Relaxed surfaces of Pd2Zr3Hf (P4mm)

Miller indices refer to the conventional cell with roughly a = 3.3 Å, c = 32.0 Å. A slab's termination, or an adsorbate's site, needn't be the most stable one. Unless it was free, the lattice is the bulk crystal's, which may come from another functional.

A (001) slab (3 Hf, 6 Pd and 9 Zr atoms), relaxed in r2SCAN with the first 9 atoms held:
18
Lattice="3.3417 0 0 0 3.3417 0 0 0 45.3826" pbc="T T F"
Pd 0 0 6.326
Zr 1.671 1.671 7.707
Hf 0 0 9.705
Zr 1.671 1.671 11.706
Pd 0 0 13.415
Zr 1.671 1.671 15.08
Zr 0 0 17.088
Pd 1.671 1.671 18.81
Hf 0 0 20.429
Zr 1.671 1.671 22.407
Pd 0 0 24.117
Zr 1.671 1.671 25.793
Zr 0 0 27.811
Pd 1.671 1.671 29.48
Zr 0 0 31.198
Hf 1.671 1.671 33.202
Zr 0 0 35.205
Pd 1.671 1.671 36.591

A (001) slab with H added as an adsorbate (1 H, 12 Hf, 24 Pd and 36 Zr atoms), relaxed in r2SCAN with the first 36 atoms held:
73
Lattice="6.6834 0 0 0 6.6834 0 0 0 45.3826" pbc="T T F"
Pd 1.671 1.671 6.325
Pd 5.013 1.671 6.325
Pd 1.671 5.013 6.325
Pd 5.013 5.013 6.325
Zr 0 0 7.707
Zr 3.342 0 7.707
Zr 0 3.342 7.707
Zr 3.342 3.342 7.707
Hf 1.671 1.671 9.705
Hf 5.013 1.671 9.705
Hf 1.671 5.013 9.705
Hf 5.013 5.013 9.705
Zr 0 0 11.708
Zr 3.342 0 11.708
Zr 0 3.342 11.708
Zr 3.342 3.342 11.708
Pd 1.671 1.671 13.412
Pd 5.013 1.671 13.412
Pd 1.671 5.013 13.412
Pd 5.013 5.013 13.412
Zr 0 0 15.079
Zr 3.342 0 15.079
Zr 0 3.342 15.079
Zr 3.342 3.342 15.079
Zr 1.671 1.671 17.09
Zr 5.013 1.671 17.09
Zr 1.671 5.013 17.09
Zr 5.013 5.013 17.09
Pd 0 0 18.765
Pd 3.342 0 18.765
Pd 0 3.342 18.765
Pd 3.342 3.342 18.765
Zr 1.671 1.671 20.473
Zr 5.013 1.671 20.473
Zr 1.671 5.013 20.473
Zr 5.013 5.013 20.473
Hf 0 3.34 22.45
Hf 3.342 3.34 22.45
Hf 0 6.682 22.45
Hf 3.342 6.682 22.45
Pd 1.671 1.666 24.066
Pd 5.013 1.665 24.065
Pd 1.671 5.006 24.064
Pd 5.013 5.006 24.064
Zr 0 3.332 25.789
Zr 3.342 3.332 25.789
Zr 0 6.672 25.788
Zr 3.342 6.672 25.788
Zr 1.671 1.658 27.79
Zr 5.013 1.657 27.791
Zr 1.671 5 27.794
Zr 5.013 5 27.793
Pd 0.003 3.318 29.45
Pd 3.339 3.318 29.45
Pd 0.002 6.672 29.449
Pd 3.339 6.672 29.449
Zr 1.671 1.653 31.175
Zr 5.013 1.65 31.173
Zr 1.671 4.989 31.172
Zr 5.013 4.994 31.168
Hf 3.353 3.328 33.179
Hf 6.672 3.328 33.179
Hf 3.343 6.652 33.168
Hf 6.682 6.652 33.168
Zr 1.671 1.644 35.219
Zr 5.013 1.651 35.18
Zr 1.671 4.991 35.198
Zr 5.013 5.004 35.164
Pd 0.003 3.312 36.575
Pd 3.339 3.312 36.575
Pd 3.383 6.655 36.583
Pd 6.642 6.655 36.583
H 1.671 2.868 37.241

A (001) slab with H added as an adsorbate (1 H, 12 Hf, 24 Pd and 36 Zr atoms), relaxed in r2SCAN with the first 36 atoms held:
73
Lattice="6.6834 0 0 0 6.6834 0 0 0 45.3826" pbc="T T F"
Pd 0 0 6.326
Pd 3.342 0 6.326
Pd 0 3.342 6.326
Pd 3.342 3.342 6.326
Zr 1.671 1.671 7.707
Zr 5.013 1.671 7.707
Zr 1.671 5.013 7.707
Zr 5.013 5.013 7.707
Hf 0 0 9.705
Hf 3.342 0 9.705
Hf 0 3.342 9.705
Hf 3.342 3.342 9.705
Zr 1.671 1.671 11.706
Zr 5.013 1.671 11.706
Zr 1.671 5.013 11.706
Zr 5.013 5.013 11.706
Pd 0 0 13.415
Pd 3.342 0 13.415
Pd 0 3.342 13.415
Pd 3.342 3.342 13.415
Zr 1.671 1.671 15.08
Zr 5.013 1.671 15.08
Zr 1.671 5.013 15.08
Zr 5.013 5.013 15.08
Zr 0 0 17.088
Zr 3.342 0 17.088
Zr 0 3.342 17.088
Zr 3.342 3.342 17.088
Pd 1.671 1.671 18.81
Pd 5.013 1.671 18.81
Pd 1.671 5.013 18.81
Pd 5.013 5.013 18.81
Hf 0 0 20.429
Hf 3.342 0 20.429
Hf 0 3.342 20.429
Hf 3.342 3.342 20.429
Zr 1.671 1.672 22.406
Zr 5.012 1.672 22.406
Zr 1.671 5.014 22.407
Zr 5.012 5.014 22.407
Pd 0 0.005 24.109
Pd 3.342 0.005 24.111
Pd 0 3.346 24.109
Pd 3.342 3.346 24.111
Zr 1.668 1.679 25.787
Zr 5.016 1.679 25.787
Zr 1.668 5.02 25.786
Zr 5.016 5.02 25.786
Zr 0 0.009 27.798
Zr 3.342 0.009 27.786
Zr 0 3.351 27.8
Zr 3.342 3.351 27.787
Pd 1.71 1.68 29.455
Pd 4.973 1.68 29.455
Pd 1.711 5.027 29.454
Pd 4.973 5.027 29.454
Zr 0 0.015 31.139
Zr 0 3.354 31.135
Zr 3.342 0.013 31.206
Zr 3.342 3.356 31.202
Hf 1.617 1.688 33.178
Hf 5.066 1.688 33.178
Hf 1.606 5.024 33.175
Hf 5.078 5.024 33.175
Zr 3.342 3.375 35.109
Zr 3.342 6.682 35.1
Zr 0 0.022 35.273
Zr 0 3.351 35.28
Pd 1.865 1.683 36.636
Pd 4.819 1.683 36.636
Pd 1.778 5.034 36.586
Pd 4.905 5.034 36.586
H 0 1.683 36.837

A (001) slab with H added as an adsorbate (1 H, 12 Hf, 24 Pd and 36 Zr atoms), relaxed in r2SCAN with the first 36 atoms held:
73
Lattice="6.6834 0 0 0 6.6834 0 0 0 45.3826" pbc="T T F"
Pd 1.671 1.671 6.325
Pd 5.013 1.671 6.325
Pd 1.671 5.013 6.325
Pd 5.013 5.013 6.325
Zr 0 0 7.707
Zr 3.342 0 7.707
Zr 0 3.342 7.707
Zr 3.342 3.342 7.707
Hf 1.671 1.671 9.705
Hf 5.013 1.671 9.705
Hf 1.671 5.013 9.705
Hf 5.013 5.013 9.705
Zr 0 0 11.708
Zr 3.342 0 11.708
Zr 0 3.342 11.708
Zr 3.342 3.342 11.708
Pd 1.671 1.671 13.412
Pd 5.013 1.671 13.412
Pd 1.671 5.013 13.412
Pd 5.013 5.013 13.412
Zr 0 0 15.079
Zr 3.342 0 15.079
Zr 0 3.342 15.079
Zr 3.342 3.342 15.079
Zr 1.671 1.671 17.09
Zr 5.013 1.671 17.09
Zr 1.671 5.013 17.09
Zr 5.013 5.013 17.09
Pd 0 0 18.765
Pd 3.342 0 18.765
Pd 0 3.342 18.765
Pd 3.342 3.342 18.765
Zr 1.671 1.671 20.473
Zr 5.013 1.671 20.473
Zr 1.671 5.013 20.473
Zr 5.013 5.013 20.473
Hf 0 0 22.453
Hf 3.342 0 22.453
Hf 0 3.342 22.453
Hf 3.342 3.342 22.453
Pd 1.671 1.671 24.068
Pd 5.013 1.671 24.068
Pd 1.671 5.013 24.068
Pd 5.013 5.013 24.068
Zr 0 0 25.792
Zr 3.342 0 25.794
Zr 0 3.342 25.794
Zr 3.342 3.342 25.795
Zr 1.67 1.67 27.799
Zr 5.014 1.67 27.799
Zr 1.67 5.014 27.799
Zr 5.014 5.014 27.799
Pd 0 0 29.472
Pd 3.342 0 29.459
Pd 0 3.342 29.459
Pd 3.342 3.342 29.459
Zr 1.673 1.673 31.18
Zr 5.01 1.673 31.18
Zr 1.673 5.01 31.18
Zr 5.01 5.01 31.18
Hf 0 0 33.183
Hf 3.342 0 33.184
Hf 0 3.342 33.184
Hf 3.342 3.342 33.188
Zr 1.669 1.669 35.198
Zr 5.014 1.669 35.198
Zr 1.669 5.014 35.198
Zr 5.014 5.014 35.198
Pd 0 0 36.561
Pd 3.342 0 36.578
Pd 0 3.342 36.578
Pd 3.342 3.342 36.613
H 0 0 38.168

A (001) slab (12 Hf, 24 Pd and 36 Zr atoms), relaxed in r2SCAN with the first 36 atoms held:
72
Lattice="6.6834 0 0 0 6.6834 0 0 0 45.3826" pbc="T T F"
Pd 0 0 6.326
Pd 3.342 0 6.326
Pd 0 3.342 6.326
Pd 3.342 3.342 6.326
Zr 1.671 1.671 7.707
Zr 5.013 1.671 7.707
Zr 1.671 5.013 7.707
Zr 5.013 5.013 7.707
Hf 0 0 9.705
Hf 3.342 0 9.705
Hf 0 3.342 9.705
Hf 3.342 3.342 9.705
Zr 1.671 1.671 11.706
Zr 5.013 1.671 11.706
Zr 1.671 5.013 11.706
Zr 5.013 5.013 11.706
Pd 0 0 13.415
Pd 3.342 0 13.415
Pd 0 3.342 13.415
Pd 3.342 3.342 13.415
Zr 1.671 1.671 15.08
Zr 5.013 1.671 15.08
Zr 1.671 5.013 15.08
Zr 5.013 5.013 15.08
Zr 0 0 17.088
Zr 3.342 0 17.088
Zr 0 3.342 17.088
Zr 3.342 3.342 17.088
Pd 1.671 1.671 18.81
Pd 5.013 1.671 18.81
Pd 1.671 5.013 18.81
Pd 5.013 5.013 18.81
Hf 0 0 20.429
Hf 3.342 0 20.429
Hf 0 3.342 20.429
Hf 3.342 3.342 20.429
Zr 1.671 1.671 22.409
Zr 5.013 1.671 22.409
Zr 1.671 5.013 22.409
Zr 5.013 5.013 22.409
Pd 0 0 24.115
Pd 3.342 0 24.112
Pd 0 3.343 24.116
Pd 3.342 3.343 24.113
Zr 1.671 1.672 25.794
Zr 5.012 1.672 25.794
Zr 1.671 5.014 25.796
Zr 5.012 5.014 25.796
Zr 0 0.001 27.805
Zr 3.342 0.002 27.805
Zr 0 3.342 27.805
Zr 3.342 3.341 27.805
Pd 1.677 1.672 29.468
Pd 5.007 1.672 29.468
Pd 1.678 5.014 29.463
Pd 5.005 5.014 29.463
Zr 0 0.001 31.19
Zr 3.342 0.001 31.19
Zr 0 3.344 31.19
Zr 3.342 3.343 31.189
Hf 1.668 1.673 33.194
Hf 5.016 1.673 33.194
Hf 1.67 5.013 33.195
Hf 5.013 5.013 33.195
Zr 0 0.001 35.196
Zr 3.342 0.001 35.193
Zr 0 3.343 35.198
Zr 3.342 3.343 35.194
Pd 1.683 1.671 36.58
Pd 5.001 1.671 36.58
Pd 1.679 5.015 36.581
Pd 5.004 5.015 36.581
